Relaxed structures from a DFT study of these cases:
- an O vacancy with added H near the interface of amorphous Al2O3 on amorphous InGaZnO4
- an O vacancy near the interface of amorphous Al2O3 on amorphous InGaZnO4

They can include metastable forms and reference structures, such as a clean host or a free molecule. Learned potentials proposed many of the starting structures, and made any amorphous part.

A periodic cell (Al52Ga20HIn20O157Zn20, charge +3), relaxed in r2SCAN:
270
Lattice="11 0 0 0 11 0 0 0 25.6374" pbc="T T T"
O 7.534 9.496 0.244
Ga 8.304 3.744 0.262
O 0.28 9.937 0.278
In 2.591 3.938 0.477
Zn 3.57 0.426 0.641
Zn 6.936 0.28 0.699
O 5.694 7.204 0.7
Ga 5.703 5.306 1.044
In 9.386 9.117 1.01
In 10.932 6.151 1.119
In 3.57 7.493 1.097
O 5.853 3.229 1.186
O 8.994 5.276 1.162
O 1.377 7.704 1.163
O 3.849 5.343 1.395
O 9.096 2.612 1.536
Zn 10.964 2.917 1.607
O 3.303 9.779 1.646
O 0.479 1.011 1.794
O 3.329 2.136 1.761
Zn 1.427 9.609 1.876
O 0.959 4.45 2.171
O 5.725 0.255 2.384
O 8.75 10.645 2.434
Ga 5.399 2.08 2.489
O 9.605 7.576 2.521
O 6.385 5.575 2.852
Zn 8.387 5.935 2.911
Ga 10.323 0.349 3.053
O 4.249 7.675 3.138
Zn 8.631 2.935 3.319
Ga 2.718 1.944 3.479
O 0.333 9.752 3.52
In 4.247 9.86 3.522
O 6.991 2.098 3.702
Zn 4.892 4.73 3.825
O 0.972 6.726 3.777
Ga 1.319 4.902 3.919
Ga 10.653 8.011 3.98
O 4.47 2.706 4.086
In 7.309 10.915 4.08
O 2.872 0.326 4.247
O 9.335 4.425 4.317
Zn 2.799 7.154 4.305
In 5.984 7.304 4.324
O 1.558 2.979 4.444
O 9.96 1.488 4.461
O 3.139 5.198 4.518
O 5.991 9.373 4.527
O 7.954 6.933 4.902
Zn 1.559 10.116 5.037
O 2.956 8.817 5.222
Ga 6.006 2.539 5.276
Zn 10.629 3.245 5.321
O 6.227 4.34 5.396
O 8.697 10.078 5.457
O 10.635 8.143 5.801
O 0.803 4.852 5.934
In 8.213 5.101 5.941
O 6.463 0.951 5.957
In 2.685 3.909 6.165
O 5.017 6.713 6.155
In 9.783 0.515 6.439
In 8.645 8.263 6.584
H 1.038 2.001 6.724
Zn 0.25 6.508 6.739
O 0.823 10.678 6.761
In 3.914 8.229 6.997
O 10.048 2.547 7.086
O 1.811 2.253 7.249
O 4.313 3.589 7.333
Zn 5.604 5.181 7.319
Zn 2.661 0.467 7.393
O 9.346 6.295 7.367
O 4.194 10.306 7.432
O 1.722 7.59 7.618
O 7.457 4.303 7.73
O 6.975 8.735 7.727
In 6.354 10.768 7.667
Ga 0.754 9.178 7.894
O 8.452 0.403 8.091
In 8.096 2.484 8.548
O 10.052 8.996 8.615
O 6.108 1.731 8.746
Ga 4.451 2.479 8.801
In 0.216 3.006 8.923
Zn 8.529 5.437 9.01
O 5.78 5.951 9.147
O 4.205 8.208 9.106
O 3.378 1.001 9.239
O 1.933 9.684 9.311
O 0.036 1.02 9.48
Ga 3.928 10.04 9.5
Zn 2.197 7.516 9.581
In 6.33 8.013 9.613
O 9.395 3.767 9.665
O 5.813 10.233 9.813
O 1.714 3.936 9.924
In 9.413 10.877 9.962
Zn 1.648 0.355 10.246
O 8.245 7.005 10.189
Ga 9.92 7.86 10.156
O 0.415 6.861 10.323
O 4.421 3.47 10.35
Ga 4.697 5.293 10.463
O 8.155 1.446 10.576
Zn 6.281 0.998 10.653
O 3.18 6.41 10.798
Ga 2.787 3.038 11.229
O 9.743 9.333 11.296
In 1.158 5.361 11.629
O 2.138 1.422 11.699
O 3.42 9.46 11.688
In 9.171 2.804 11.83
O 5.462 5.938 12.035
Ga 4.26 7.53 11.967
O 5.904 8.481 12.01
Zn 7.576 6.302 12.06
O 5.24 1.202 12.215
O 10.98 3.663 12.242
O 8.13 4.539 12.391
O 2.829 4.293 12.522
Zn 5.012 10.315 12.529
O 10.121 1.03 12.766
Ga 0.924 1.277 13.072
Ga 9.819 8.988 13.136
O 8.331 7.782 13.215
Ga 2.312 9.161 13.285
O 0.571 8.314 13.372
Zn 4.338 4.873 13.495
O 3.263 7.452 13.461
O 0.519 5.662 13.618
Ga 5.947 2.03 13.673
O 7.808 2.184 13.712
Ga 6.728 8.455 13.816
O 1.585 10.777 13.886
O 5.883 3.833 13.974
Al 0.069 4.027 14.08
Al 7.746 4.083 14.061
O 6.284 10.22 14.088
O 1.012 2.547 14.327
Al 0.646 7.035 14.634
O 9.511 9.955 14.641
In 9.316 1.078 14.819
O 9.43 3.808 14.828
O 7.469 5.626 15.01
O 3.195 9.302 15.058
O 5.747 7.65 15.235
O 4.147 5.752 15.307
Al 3.672 7.57 15.318
O 5.329 1.479 15.361
O 10.229 7.283 15.624
Al 2.014 10.479 15.646
O 2.001 6.827 15.689
Al 6.194 10.966 15.698
O 3.095 3.461 15.805
Al 5.842 5.756 15.841
O 0.677 4.314 16.031
Al 8.661 6.529 16.036
Al 1.431 2.566 16.077
Al 2.457 5.103 16.072
Al 9.863 9.013 16.147
O 7.834 0.351 16.235
O 2.285 1.05 16.292
O 8.193 8.277 16.347
O 0.535 9.693 16.342
Al 4.612 2.804 16.399
O 10.552 1.909 16.462
Al 9.818 3.602 16.665
O 5.765 4.147 16.744
O 5.551 9.783 16.813
Al 6.539 8.26 16.956
O 8.082 2.844 17.238
O 8.934 5.178 17.177
O 3.96 7.703 17.285
O 6.656 6.43 17.375
Al 7.287 4.36 17.623
O 2.765 10.21 17.676
Al 7.908 1.193 17.79
O 2.522 5.26 17.838
O 4.32 1.988 17.92
Al 4.212 9.341 17.864
O 1.557 2.625 18.046
Al 2.663 1.103 18.134
Al 1.025 9.628 18.056
Al 2.746 6.915 18.344
O 10.335 3.551 18.488
O 10.179 9.132 18.465
Al 10.903 1.824 18.636
Al 1.174 4.344 18.646
O 1.39 7.999 18.571
O 6.494 0.573 18.655
O 6.76 8.537 18.732
O 0.891 0.237 18.821
O 9.34 0.848 18.754
O 0.138 5.786 18.89
Al 9.474 5.085 19.206
Al 7.221 6.82 19.16
O 7.478 4.784 19.332
O 8.961 6.875 19.322
Al 10.71 7.477 19.259
Al 5.133 1.564 19.468
O 4.567 9.384 19.648
Al 9.493 10.322 19.628
Al 6.397 10.012 19.797
O 3.361 0.937 19.879
O 3.476 6.773 19.95
O 1.901 4.272 20.344
O 0.464 1.943 20.441
O 5.972 6.433 20.375
O 5.997 2.849 20.462
O 8.014 10.203 20.509
Al 0.988 0.227 20.709
Al 6.172 4.666 20.791
Al 4.857 7.804 20.754
O 5.588 0.399 20.893
O 9.783 4.747 20.937
O 2.099 9.8 20.867
Al 3.78 10.53 20.943
O 0.116 7.524 20.996
Al 2.963 5.51 21.066
O 10.469 10.37 21.059
Al 1.313 3.027 21.469
O 6.204 8.828 21.491
O 4.394 4.62 21.663
Al 6.608 1.705 21.811
Al 0.06 5.824 21.799
Al 1.681 8.201 21.767
O 3.619 8.235 22.03
Al 7.614 9.65 22.135
O 1.822 6.303 22.159
O 8.28 2.368 22.251
O 7.21 4.876 22.312
Al 8.898 4.207 22.382
O 0.997 0.497 22.54
O 2.699 2.481 22.51
O 0.433 3.984 22.632
O 3.884 10.959 22.766
Al 4.151 3.394 22.914
Al 10.626 10.255 22.854
O 7.032 0.141 23.033
O 9.077 9.105 23
O 5.617 2.42 23.139
O 9.804 5.957 23.101
Al 2.477 0.872 23.301
O 0.783 8.883 23.289
Al 6.601 5.78 23.709
O 5.043 6.46 23.697
Al 4.142 7.921 23.655
Al 5.375 10.844 23.732
Al 9.286 7.484 23.752
Al 8.684 1.693 23.855
O 10.016 0.549 24.216
O 9.338 3.542 24.226
O 7.597 7.182 24.225
Al 0.121 3.943 24.321
O 5.346 9.147 24.271
O 4.066 3.485 24.699
O 2.831 8.056 24.806
O 2.164 0.548 24.976
Al 5.719 2.647 25.017
Al 1.052 8.413 25.016
O 6.715 4.628 25.111
O 5.208 0.813 25.245
O 7.496 1.968 25.177
O 1.011 5.159 25.221
O 10.27 7.684 25.235
Al 6.535 8.226 25.206
O 0.659 2.604 25.371
Al 0.459 0.758 25.501

A periodic cell (Al52Ga20HIn20O157Zn20, charge +3), relaxed in r2SCAN:
270
Lattice="11 0 0 0 11 0 0 0 25.6374" pbc="T T T"
Ga 8.28 3.656 0.344
O 7.557 9.485 0.254
O 0.293 9.906 0.271
In 2.546 3.885 0.473
Zn 6.901 0.254 0.635
Zn 3.553 0.488 0.666
O 5.699 7.202 0.674
Ga 5.794 5.333 0.999
In 9.409 9.082 1.016
In 10.922 6.122 1.125
In 3.583 7.475 1.075
O 1.401 7.675 1.148
O 5.925 3.154 1.232
O 8.984 5.203 1.18
O 3.914 5.263 1.414
Zn 10.892 2.887 1.635
O 3.368 9.774 1.615
O 3.164 2.176 1.668
O 9.006 2.537 1.686
O 0.43 0.985 1.775
Zn 1.484 9.591 1.84
O 0.906 4.429 2.161
O 5.871 0.256 2.4
O 9.617 7.518 2.481
O 8.846 10.478 2.586
Ga 5.758 2.075 2.653
O 6.386 5.492 2.826
Zn 8.438 5.8 2.99
Ga 10.401 0.293 3.104
O 4.27 7.568 3.096
Zn 4.545 4.74 3.295
Ga 2.784 1.953 3.419
Zn 8.731 2.797 3.548
O 0.432 9.717 3.499
In 4.284 9.768 3.498
O 0.954 6.704 3.736
Ga 1.193 4.868 3.936
Ga 10.672 7.998 3.915
O 4.54 2.774 3.958
O 7.079 1.969 4.062
In 7.345 10.771 4.068
O 2.982 0.337 4.194
Zn 2.783 7.101 4.247
O 9.508 4.368 4.324
In 6.003 7.11 4.338
O 1.59 2.948 4.39
O 6.037 9.227 4.449
O 3.074 5.162 4.457
O 10.055 1.358 4.564
O 7.999 6.833 4.929
Zn 1.638 10.174 5.02
O 2.958 8.793 5.088
Ga 5.782 2.673 5.455
Zn 10.859 3.057 5.47
O 6.448 4.351 5.463
O 10.562 8.203 5.711
O 0.809 4.88 5.903
O 8.326 10.305 5.9
O 5.79 0.841 6
In 8.407 4.971 6.006
In 2.686 3.895 6.13
O 4.94 6.676 6.125
H 4.91 0.431 6.221
In 9.865 0.54 6.638
In 8.672 8.19 6.622
Zn 0.309 6.575 6.682
O 0.806 10.66 6.719
In 3.86 8.24 6.902
O 4.504 3.361 7.005
O 9.83 2.641 7.09
O 1.694 2.455 7.227
O 3.944 10.402 7.203
Zn 2.448 0.718 7.337
Zn 5.727 5.243 7.261
O 9.468 6.258 7.365
O 1.751 7.638 7.562
O 6.961 8.635 7.705
In 6.778 10.726 7.658
O 7.505 4.412 7.874
Ga 0.772 9.21 7.908
O 8.635 0.457 8.37
O 10.064 8.886 8.477
O 6.209 1.722 8.636
Ga 4.548 2.467 8.648
In 8.163 2.581 8.636
In 0.332 3.032 8.78
Zn 8.678 5.495 9.048
O 4.196 8.319 8.995
O 5.665 6.015 9.088
Ga 3.993 10.18 9.12
O 3.425 1.055 9.163
O 1.954 9.709 9.304
O 0.158 1.039 9.414
Zn 2.206 7.632 9.593
In 6.277 8.022 9.599
O 9.563 3.828 9.691
O 5.836 10.283 9.655
O 1.708 4.009 9.947
Ga 9.919 7.932 10.087
O 4.425 3.506 10.165
O 8.241 7.05 10.176
Zn 1.754 0.355 10.256
In 9.578 0.216 10.443
Ga 4.656 5.33 10.434
O 0.425 6.943 10.354
Zn 6.26 1.008 10.579
O 8.072 1.672 10.665
O 3.178 6.491 10.782
Ga 2.83 3.068 11.132
O 9.743 9.35 11.29
In 1.199 5.404 11.622
O 2.232 1.45 11.693
In 9.221 3.016 11.786
O 3.356 9.435 11.818
O 5.46 5.973 11.996
Zn 7.53 6.374 12.017
Ga 4.219 7.583 11.988
O 5.877 8.53 11.969
O 5.282 1.222 12.185
O 0.049 3.696 12.294
O 10.181 1.022 12.442
O 2.925 4.312 12.438
O 8.169 4.659 12.437
Zn 4.923 10.365 12.52
Ga 0.949 1.286 12.998
Ga 9.806 8.954 13.114
O 8.29 7.817 13.218
Ga 2.269 9.139 13.327
O 0.543 8.295 13.414
Zn 4.377 4.908 13.48
O 3.257 7.396 13.505
Ga 6.001 2.036 13.648
O 7.875 2.21 13.713
O 0.62 5.652 13.654
Ga 6.679 8.491 13.791
O 5.923 3.84 13.944
O 1.522 10.783 13.884
Al 0.09 4.041 14.114
Al 7.763 4.13 14.076
O 6.237 10.248 14.08
O 0.878 2.457 14.351
O 9.517 10.015 14.577
Al 0.648 7.022 14.674
In 9.319 1.116 14.837
O 9.436 3.849 14.849
O 7.458 5.645 15.037
O 3.13 9.286 15.083
O 5.728 7.667 15.232
O 5.347 1.507 15.341
O 4.143 5.738 15.325
Al 3.656 7.561 15.331
O 10.198 7.293 15.615
Al 1.96 10.484 15.64
Al 6.178 10.981 15.696
O 3.076 3.439 15.78
O 1.99 6.822 15.75
Al 5.834 5.771 15.856
O 0.682 4.296 16.022
Al 1.412 2.547 16.083
Al 2.462 5.088 16.076
Al 8.632 6.549 16.072
Al 9.833 9.04 16.077
O 7.829 0.347 16.232
O 2.271 1.041 16.296
O 8.18 8.319 16.339
Al 4.604 2.806 16.39
O 0.481 9.714 16.357
O 10.524 1.906 16.487
Al 9.805 3.608 16.681
O 5.753 4.155 16.752
O 5.525 9.8 16.812
Al 6.523 8.285 16.954
O 8.072 2.84 17.237
O 8.927 5.181 17.193
O 3.966 7.697 17.294
O 6.671 6.453 17.37
Al 7.279 4.353 17.628
O 2.735 10.204 17.689
Al 7.901 1.187 17.794
O 2.523 5.235 17.847
O 4.31 1.982 17.91
Al 4.187 9.343 17.864
O 1.543 2.618 18.048
Al 2.648 1.093 18.138
Al 0.993 9.622 18.073
Al 2.734 6.903 18.335
O 10.327 3.55 18.495
O 10.185 9.13 18.53
O 1.383 7.989 18.566
O 6.485 0.573 18.656
Al 10.889 1.82 18.655
Al 1.169 4.335 18.663
O 6.753 8.546 18.731
O 0.876 0.237 18.833
O 9.325 0.847 18.769
O 0.134 5.782 18.897
Al 9.466 5.087 19.21
Al 7.214 6.83 19.162
O 7.466 4.781 19.332
O 8.953 6.873 19.327
Al 10.706 7.476 19.272
Al 5.123 1.563 19.466
O 4.553 9.381 19.648
Al 9.48 10.324 19.653
Al 6.384 10.013 19.802
O 3.352 0.938 19.878
O 3.462 6.761 19.946
O 1.89 4.26 20.36
O 5.962 6.429 20.37
O 0.453 1.94 20.452
O 5.992 2.842 20.463
O 7.997 10.206 20.521
Al 0.972 0.22 20.721
Al 4.843 7.797 20.744
Al 6.167 4.66 20.79
O 5.573 0.395 20.894
O 9.774 4.742 20.936
O 2.086 9.793 20.87
Al 3.765 10.529 20.939
O 0.111 7.51 21.008
Al 2.959 5.499 21.07
O 10.45 10.375 21.085
Al 1.303 3.015 21.488
O 6.192 8.818 21.489
O 4.391 4.611 21.668
Al 6.603 1.696 21.814
Al 0.056 5.808 21.801
Al 1.677 8.189 21.772
O 3.612 8.217 22.027
Al 7.603 9.637 22.14
O 1.817 6.284 22.167
O 8.28 2.355 22.251
O 7.21 4.862 22.308
Al 8.901 4.192 22.386
O 0.991 0.494 22.547
O 2.694 2.482 22.532
O 0.395 3.955 22.643
O 3.868 10.947 22.763
Al 4.153 3.392 22.931
Al 10.62 10.245 22.87
O 7.017 0.127 23.032
O 9.065 9.083 23.006
O 5.615 2.408 23.149
O 9.801 5.932 23.108
Al 2.469 0.866 23.31
O 0.782 8.87 23.291
Al 4.155 7.902 23.644
Al 6.606 5.755 23.708
O 5.049 6.438 23.695
Al 5.358 10.833 23.719
Al 9.289 7.462 23.752
Al 8.694 1.692 23.856
O 10.005 0.524 24.221
O 7.602 7.154 24.234
O 9.308 3.521 24.253
Al 0.085 3.934 24.336
O 5.359 9.134 24.259
O 4.074 3.481 24.719
O 2.842 8.028 24.791
O 2.15 0.547 24.981
Al 5.71 2.624 25.038
Al 1.058 8.381 25.009
O 6.703 4.586 25.111
O 5.194 0.794 25.238
O 7.503 1.934 25.183
O 1.014 5.141 25.214
O 10.279 7.652 25.23
Al 6.555 8.226 25.194
O 0.591 2.589 25.386
Al 0.445 0.742 25.51

A periodic cell (Al52Ga20HIn20O157Zn20, charge +3), relaxed in r2SCAN:
270
Lattice="11 0 0 0 11 0 0 0 25.6374" pbc="T T T"
Ga 8.314 3.758 0.267
O 7.55 9.481 0.267
O 0.291 9.94 0.306
In 2.613 3.94 0.462
Zn 3.589 0.425 0.625
Zn 6.952 0.275 0.673
O 5.705 7.196 0.724
In 9.399 9.099 1.05
Ga 5.723 5.299 1.067
In 10.931 6.154 1.123
In 3.57 7.47 1.119
O 5.885 3.236 1.176
O 8.985 5.296 1.174
O 1.383 7.702 1.181
O 3.864 5.327 1.421
O 9.127 2.619 1.52
Zn 10.998 2.934 1.615
O 3.337 9.769 1.629
O 3.317 2.159 1.667
O 0.517 1.029 1.806
Zn 1.46 9.599 1.889
O 0.939 4.499 2.199
O 5.783 0.272 2.373
O 8.79 10.642 2.444
Ga 5.492 2.095 2.499
O 9.657 7.57 2.586
O 6.395 5.55 2.89
Zn 8.438 5.893 2.969
Ga 10.366 0.343 3.053
O 4.246 7.642 3.163
Zn 8.666 2.906 3.308
Ga 2.738 1.949 3.373
O 0.392 9.774 3.549
In 4.282 9.847 3.496
O 7.009 2.143 3.744
Zn 4.878 4.728 3.858
Ga 1.308 4.923 3.949
O 1.056 6.763 3.862
O 4.494 2.716 4.009
Ga 10.731 8.04 4.028
In 7.351 10.922 4.085
O 2.955 0.361 4.186
O 1.537 2.923 4.349
O 9.322 4.415 4.306
In 6.029 7.307 4.285
O 9.944 1.476 4.445
Zn 2.883 7.121 4.44
O 6.031 9.368 4.482
O 3.136 5.123 4.652
O 7.955 6.882 4.965
Zn 1.643 10.245 5.045
O 2.975 8.875 5.21
Ga 5.974 2.536 5.321
Zn 10.644 3.162 5.333
O 6.145 4.358 5.522
O 8.725 10.043 5.457
O 6.535 0.924 5.936
O 0.741 4.783 5.87
O 10.664 8.137 5.866
In 8.264 5.026 5.977
In 2.576 3.659 6.101
O 4.98 6.826 6.111
In 9.758 0.531 6.434
H 4.174 1.594 6.552
In 8.646 8.237 6.602
Zn 0.277 6.437 6.725
O 0.751 10.662 6.726
O 4.377 2.521 6.807
In 3.919 8.373 6.995
O 9.834 2.584 7.054
Zn 5.76 5.473 7.271
O 9.387 6.254 7.377
O 1.8 2.392 7.47
O 4.128 10.474 7.451
O 1.731 7.55 7.581
Zn 2.295 0.522 7.684
O 6.926 8.694 7.698
In 6.374 10.747 7.653
O 7.424 4.369 7.797
Ga 0.664 9.084 7.755
O 8.443 0.376 8.094
In 8.102 2.498 8.542
O 9.992 8.958 8.573
O 6.152 1.696 8.786
Ga 4.454 2.27 8.759
In 0.231 2.978 8.79
Zn 8.621 5.425 9.04
O 5.651 6.007 9.109
O 4.18 8.276 9.089
O 1.848 9.686 9.215
O 3.357 0.939 9.417
O 0.074 0.99 9.44
Ga 3.929 10.081 9.51
Zn 2.137 7.576 9.553
In 6.302 8.029 9.622
O 9.432 3.744 9.658
O 5.842 10.222 9.809
In 9.432 10.878 9.919
O 4.249 3.53 10.037
O 1.569 3.997 9.958
Ga 9.882 7.867 10.139
O 8.205 7.003 10.174
O 0.374 6.882 10.321
Zn 1.572 0.216 10.381
Ga 4.579 5.307 10.423
O 8.197 1.444 10.579
Zn 6.354 0.942 10.691
O 3.124 6.485 10.777
Ga 2.704 3.025 11.097
O 9.74 9.347 11.275
In 1.139 5.372 11.612
O 2.08 1.437 11.701
O 3.365 9.519 11.673
In 9.195 2.825 11.813
O 5.426 5.937 11.964
Zn 7.529 6.296 12.038
Ga 4.226 7.534 11.958
O 5.849 8.501 12.016
O 5.253 1.229 12.199
O 10.955 3.713 12.292
O 2.93 4.301 12.357
O 8.122 4.55 12.378
Zn 4.962 10.348 12.543
O 10.127 1.06 12.792
Ga 0.922 1.314 13.113
Ga 9.801 8.988 13.113
O 8.297 7.798 13.177
Ga 2.295 9.188 13.293
O 0.558 8.328 13.365
Zn 4.324 4.858 13.485
O 3.249 7.485 13.462
O 0.65 5.659 13.644
Ga 5.95 2.05 13.673
O 7.809 2.207 13.724
Ga 6.703 8.476 13.802
O 1.572 10.799 13.911
O 5.885 3.855 13.966
Al 0.076 4.059 14.101
Al 7.753 4.101 14.055
O 6.261 10.241 14.082
O 1.052 2.601 14.338
Al 0.669 7.056 14.632
O 9.493 9.959 14.616
In 9.306 1.087 14.819
O 9.434 3.856 14.836
O 7.462 5.645 15.003
O 3.195 9.325 15.059
O 5.742 7.669 15.232
O 4.142 5.769 15.285
Al 3.676 7.593 15.32
O 5.324 1.498 15.359
O 10.221 7.285 15.584
O 2.006 6.864 15.718
Al 2.013 10.491 15.67
Al 6.186 10.983 15.697
O 3.096 3.486 15.817
Al 5.837 5.769 15.834
Al 8.66 6.533 16.031
Al 1.432 2.588 16.092
O 0.674 4.337 16.062
Al 2.454 5.128 16.078
Al 9.858 9.016 16.106
O 7.83 0.358 16.233
O 2.283 1.07 16.301
O 8.2 8.283 16.35
O 0.518 9.702 16.347
O 10.549 1.928 16.445
Al 4.609 2.82 16.405
Al 9.817 3.618 16.67
O 5.763 4.163 16.742
O 5.55 9.797 16.814
Al 6.541 8.273 16.957
O 8.08 2.855 17.237
O 8.931 5.193 17.181
O 3.971 7.715 17.288
O 6.654 6.443 17.372
Al 7.286 4.374 17.622
O 2.756 10.216 17.667
Al 7.912 1.203 17.79
O 2.529 5.276 17.846
O 4.321 1.999 17.924
Al 4.21 9.355 17.866
Al 2.66 1.115 18.141
O 1.553 2.638 18.055
Al 1.009 9.634 18.067
Al 2.752 6.931 18.348
O 10.33 3.561 18.494
O 10.19 9.141 18.504
Al 1.174 4.362 18.646
O 1.394 8.008 18.578
O 6.498 0.583 18.655
Al 10.905 1.84 18.657
O 6.765 8.55 18.732
O 0.896 0.25 18.827
O 9.344 0.859 18.755
O 0.135 5.798 18.895
Al 9.473 5.096 19.215
Al 7.222 6.833 19.161
O 7.479 4.794 19.332
O 8.961 6.884 19.336
Al 10.712 7.489 19.276
Al 5.138 1.573 19.471
O 4.568 9.393 19.649
Al 9.495 10.337 19.642
Al 6.4 10.021 19.8
O 3.363 0.944 19.881
O 3.479 6.787 19.955
O 1.905 4.284 20.345
O 5.975 6.443 20.376
O 0.467 1.953 20.451
O 6.008 2.855 20.463
O 8.015 10.216 20.515
Al 0.992 0.235 20.718
Al 6.178 4.674 20.791
Al 4.86 7.812 20.76
O 5.59 0.406 20.892
O 9.79 4.755 20.946
O 2.102 9.806 20.873
Al 3.783 10.538 20.944
O 0.123 7.53 21.011
Al 2.969 5.52 21.067
O 10.469 10.387 21.074
Al 1.325 3.038 21.473
O 6.207 8.835 21.492
O 4.402 4.629 21.657
Al 6.621 1.706 21.812
Al 0.069 5.83 21.811
Al 1.689 8.208 21.78
O 3.625 8.241 22.042
Al 7.621 9.651 22.138
O 1.832 6.31 22.167
O 8.293 2.372 22.256
O 7.216 4.884 22.313
Al 8.902 4.215 22.387
O 1.005 0.507 22.544
O 2.712 2.487 22.511
O 0.448 3.994 22.638
O 3.892 10.962 22.766
Al 4.167 3.401 22.907
Al 10.634 10.264 22.866
O 7.033 0.138 23.03
O 9.084 9.109 23.005
O 5.633 2.428 23.133
O 9.813 5.965 23.114
Al 2.487 0.877 23.302
O 0.792 8.892 23.304
Al 6.608 5.785 23.713
O 5.049 6.462 23.707
Al 4.146 7.92 23.668
Al 5.382 10.838 23.729
Al 9.291 7.491 23.764
Al 8.71 1.708 23.863
O 10.031 0.552 24.225
O 9.351 3.55 24.229
O 7.602 7.187 24.231
Al 0.134 3.946 24.326
O 5.353 9.145 24.286
O 4.092 3.504 24.688
O 2.836 8.044 24.822
O 2.171 0.536 24.972
Al 5.737 2.652 25.008
Al 1.061 8.421 25.032
O 6.732 4.635 25.111
O 5.223 0.817 25.234
O 7.512 1.969 25.174
O 1.023 5.158 25.232
Al 6.541 8.221 25.223
O 10.275 7.69 25.25
O 0.67 2.605 25.372
Al 0.475 0.759 25.513
